Relaxed structures: Pm-3m KTaO3(110) on F-43m CdS(110)

1 cell of KTaO3(110) on 1 of CdS(110), with [001] along [1-10]; the film is strained by +4.1% and +4.1% in the plane and −2.5% along its normal. The learned potential PET-MAD placed the film on the substrate, for up to three pairs of terminations. DFT then relaxed up to 6 Å on each side of the interface, with the rest of the substrate held and the rest of the film rigid, and the same atoms of each slab alone.

The interface (11 Cd, 7 K, 21 O, 11 S and 7 Ta atoms), relaxed in r2SCAN+rVV10:
57
Lattice="4.1451 0 0 0 5.862 0 0 0 56" pbc="T T F"
S 2.08 1.59 7.536
Cd 0.007 0.443 8.184
Cd 2.078 2.965 9.633
S 0.005 4.418 9.802
S 2.076 1.511 11.773
Cd 0.003 0.048 11.867
Cd 2.072 2.931 13.877
S 0 4.396 13.877
Cd 0 0 15.95
S 2.072 1.466 15.95
Cd 2.072 2.931 18.023
S 0 4.396 18.023
Cd 0 0 20.095
S 2.072 1.466 20.095
Cd 2.072 2.931 22.168
S 0 4.396 22.168
Cd 4.139 0.056 24.179
S 2.066 1.499 24.268
S 4.134 4.368 26.193
Cd 2.065 2.968 26.381
Cd 3.989 0.047 28.116
S 1.937 1.541 28.446
O 2.242 4.614 29.33
K 4.094 2.95 30.411
O 0.07 0.044 30.697
Ta 1.988 5.737 30.734
O 2.152 1.606 31.913
O 2.096 4.447 32.104
Ta 1.956 2.838 33.387
O 0.081 2.893 33.389
K 4.115 5.808 33.429
O 2.094 1.405 34.737
O 2.106 4.356 34.78
K 0.013 2.851 36.139
O 0.013 5.782 36.139
Ta 2.085 5.782 36.139
O 2.085 1.385 37.512
O 2.085 4.316 37.512
O 0.013 2.851 38.885
Ta 2.085 2.851 38.885
K 0.013 5.782 38.885
O 2.085 1.385 40.259
O 2.085 4.316 40.259
K 0.013 2.851 41.632
O 0.013 5.782 41.632
Ta 2.085 5.782 41.632
O 2.085 1.385 43.005
O 2.085 4.316 43.005
K 0.063 5.77 44.308
Ta 2.23 2.814 44.391
O 4.097 2.843 44.37
O 2.077 4.417 45.648
O 2.021 1.696 45.946
O 4.101 0.125 46.97
Ta 2.196 5.742 46.953
K 0.071 3.067 47.596
O 2.036 4.802 48.458

The strained slab of Pm-3m KTaO3(110) alone (7 K, 21 O and 7 Ta atoms), relaxed in r2SCAN+rVV10:
35
Lattice="4.1451 0 0 0 5.862 0 0 0 33.6" pbc="T T F"
O 2.147 4.939 7.225
K 4.103 3.15 8.07
O 0.072 0.165 8.776
Ta 1.984 5.809 8.765
O 2.151 1.794 9.676
O 2.109 4.469 10.058
Ta 1.952 2.849 11.278
O 0.082 2.884 11.313
K 4.118 5.784 11.394
O 2.097 1.374 12.601
O 2.101 4.346 12.699
K 0.012 2.854 14.046
O 0.012 5.785 14.046
Ta 2.085 5.785 14.046
O 2.085 1.388 15.419
O 2.085 4.319 15.419
O 0.012 2.854 16.792
Ta 2.085 2.854 16.792
K 0.012 5.785 16.792
O 2.085 1.388 18.165
O 2.085 4.319 18.165
K 0.012 2.854 19.538
O 0.012 5.785 19.538
Ta 2.085 5.785 19.538
O 2.085 1.388 20.912
O 2.085 4.319 20.912
K 0.062 5.773 22.215
Ta 2.229 2.817 22.297
O 4.097 2.846 22.276
O 2.076 4.42 23.555
O 2.02 1.699 23.853
O 4.101 0.128 24.876
Ta 2.195 5.744 24.859
K 0.07 3.07 25.503
O 2.035 4.805 26.364
